Relaxed structures: CaRuGa2

Films of CaRuGa2 with (100) faces were cut to different thicknesses. Each has the bulk's composition, and bare surfaces. Indices refer to the conventional cell of the ordered crystal (Pnma). The in-plane lattice was held at the bulk's, and all atoms relaxed.

CaRuGa2 (Pnma), relaxed in PBEsol:
{"group": "Pnma", "cell": {"a": 7.345, "b": 6.829, "c": 5.885}, "sites": [["Ca", "4c", 0.0367, 0.75, 0.892], ["Ga", "8d", 0.157, 0.552, 0.4101], ["Ru", "4c", 0.1385, 0.25, 0.6557]]}

CaRuGa2 (Pnma), relaxed in r2SCAN+SOC:
{"group": "Pnma", "cell": {"a": 7.372, "b": 6.803, "c": 5.999}, "sites": [["Ca", "4c", 0.0355, 0.75, 0.8923], ["Ga", "8d", 0.1548, 0.5524, 0.4114], ["Ru", "4c", 0.1411, 0.25, 0.6576]]}

The (100) surface of CaRuGa2 (Pnma), 3.7 Å film, relaxed in r2SCAN:
8
Lattice="6.8033 0 0 0 5.9974 0 0 0 15.3057" pbc="T T F"
Ga 3.822 5.247 6.226
Ga 6.383 5.247 6.226
Ca 1.701 2.368 6.591
Ru 1.701 5.42 7.314
Ru 5.102 0.578 7.992
Ca 5.102 3.63 8.715
Ga 0.421 0.751 9.08
Ga 2.981 0.751 9.08

The (100) surface of CaRuGa2 (Pnma), 3.7 Å film, relaxed in PBEsol:
8
Lattice="6.8286 0 0 0 5.8848 0 0 0 15.3057" pbc="T T F"
Ga 3.828 5.156 6.239
Ga 6.415 5.156 6.239
Ca 1.707 2.321 6.611
Ru 1.707 5.295 7.329
Ru 5.121 0.589 7.977
Ca 5.121 3.564 8.695
Ga 0.414 0.729 9.067
Ga 3 0.729 9.067

The (100) surface of CaRuGa2 (Pnma), 3.7 Å film, relaxed in r2SCAN+SOC:
8
Lattice="6.8026 0 0 0 5.9992 0 0 0 15.3057" pbc="T T F"
Ga 3.822 5.247 6.227
Ga 6.382 5.247 6.227
Ca 1.701 2.368 6.591
Ru 1.701 5.421 7.315
Ru 5.102 0.578 7.991
Ca 5.102 3.631 8.715
Ga 0.421 0.752 9.079
Ga 2.981 0.752 9.079

The (100) surface of CaRuGa2 (Pnma), 7.3 Å film, relaxed in r2SCAN:
16
Lattice="6.8033 0 0 0 5.9974 0 0 0 18.9783" pbc="T T F"
Ga 0.419 5.708 6.582
Ga 2.983 5.708 6.582
Ru 5.102 0.775 7.037
Ca 1.701 2.405 7.108
Ca 5.102 3.695 7.624
Ru 1.701 4.876 8.627
Ga 3.659 0.411 9.018
Ga 6.546 0.411 9.018
Ga 0.257 3.409 9.96
Ga 3.145 3.409 9.96
Ru 5.102 1.878 10.351
Ca 1.701 0.697 11.355
Ru 1.701 3.774 11.941
Ca 5.102 5.404 11.871
Ga 3.82 2.709 12.397
Ga 6.385 2.709 12.397

The (100) surface of CaRuGa2 (Pnma), 7.3 Å film, relaxed in PBEsol:
16
Lattice="6.8286 0 0 0 5.8848 0 0 0 18.9783" pbc="T T F"
Ga 0.412 5.598 6.579
Ga 3.002 5.598 6.579
Ru 5.121 0.764 7.067
Ca 1.707 2.366 7.127
Ca 5.121 3.63 7.631
Ru 1.707 4.787 8.618
Ga 3.664 0.398 9.036
Ga 6.579 0.398 9.036
Ga 0.249 3.341 9.943
Ga 3.165 3.341 9.943
Ru 5.121 1.844 10.36
Ca 1.707 0.687 11.348
Ru 1.707 3.707 11.911
Ca 5.121 5.308 11.851
Ga 3.826 2.656 12.4
Ga 6.417 2.656 12.4

The (100) surface of CaRuGa2 (Pnma), 7.3 Å film, relaxed in r2SCAN+SOC:
16
Lattice="6.8026 0 0 0 5.9992 0 0 0 18.9783" pbc="T T F"
Ga 0.418 5.709 6.581
Ga 2.983 5.709 6.581
Ru 5.102 0.777 7.035
Ca 1.701 2.405 7.109
Ca 5.102 3.697 7.625
Ru 1.701 4.879 8.627
Ga 3.659 0.411 9.017
Ga 6.545 0.411 9.017
Ga 0.257 3.411 9.961
Ga 3.144 3.411 9.961
Ru 5.102 1.879 10.351
Ca 1.701 0.698 11.353
Ru 1.701 3.776 11.943
Ca 5.102 5.404 11.869
Ga 3.82 2.709 12.397
Ga 6.384 2.709 12.397

The (100) surface of CaRuGa2 (Pnma), 11.0 Å film, relaxed in r2SCAN:
24
Lattice="6.8033 0 0 0 5.9974 0 0 0 22.6508" pbc="T T F"
Ga 0.4 5.835 6.602
Ga 3.002 5.835 6.602
Ru 5.102 1.005 7.023
Ca 1.701 2.613 7.039
Ca 5.102 3.889 7.815
Ru 1.701 5.038 8.678
Ga 3.622 0.683 8.956
Ga 6.583 0.683 8.956
Ga 0.378 3.492 10.132
Ga 3.024 3.492 10.132
Ru 5.102 2.108 10.33
Ca 1.701 0.681 11.236
Ca 5.102 5.316 11.415
Ru 1.701 3.889 12.321
Ga 3.779 2.505 12.519
Ga 6.426 2.505 12.519
Ga 0.22 5.315 13.695
Ga 3.181 5.315 13.695
Ru 5.102 0.959 13.973
Ca 1.701 2.108 14.836
Ca 5.102 3.384 15.611
Ru 1.701 4.993 15.628
Ga 3.801 0.162 16.048
Ga 6.403 0.162 16.048

The (100) surface of CaRuGa2 (Pnma), 11.0 Å film, relaxed in PBEsol:
24
Lattice="6.8286 0 0 0 5.8848 0 0 0 22.6508" pbc="T T F"
Ga 0.393 5.745 6.595
Ga 3.021 5.745 6.595
Ca 1.707 2.589 7.048
Ru 5.121 1.005 7.069
Ca 5.121 3.842 7.83
Ru 1.707 4.965 8.664
Ga 3.618 0.691 8.979
Ga 6.625 0.691 8.979
Ga 0.381 3.44 10.122
Ga 3.033 3.44 10.122
Ru 5.121 2.09 10.344
Ca 1.707 0.662 11.245
Ca 5.121 5.223 11.406
Ru 1.707 3.795 12.307
Ga 3.796 2.445 12.529
Ga 6.447 2.445 12.529
Ga 0.204 5.194 13.671
Ga 3.21 5.194 13.671
Ru 5.121 0.92 13.987
Ca 1.707 2.042 14.821
Ca 5.121 3.296 15.602
Ru 1.707 4.88 15.582
Ga 3.807 0.14 16.056
Ga 6.436 0.14 16.056

The (100) surface of CaRuGa2 (Pnma), 11.0 Å film, relaxed in r2SCAN+SOC:
24
Lattice="6.8026 0 0 0 5.9992 0 0 0 22.6508" pbc="T T F"
Ga 0.401 5.834 6.602
Ga 3.001 5.834 6.602
Ru 5.102 1.002 7.019
Ca 1.701 2.612 7.039
Ca 5.102 3.889 7.814
Ru 1.701 5.039 8.679
Ga 3.623 0.682 8.955
Ga 6.581 0.682 8.955
Ga 0.377 3.492 10.132
Ga 3.024 3.492 10.132
Ru 5.102 2.107 10.33
Ca 1.701 0.682 11.235
Ca 5.102 5.317 11.416
Ru 1.701 3.892 12.321
Ga 3.778 2.507 12.519
Ga 6.426 2.507 12.519
Ga 0.222 5.318 13.696
Ga 3.179 5.318 13.696
Ru 5.102 0.961 13.972
Ca 1.701 2.11 14.837
Ca 5.102 3.388 15.612
Ru 1.701 4.997 15.632
Ga 3.802 0.165 16.049
Ga 6.402 0.165 16.049
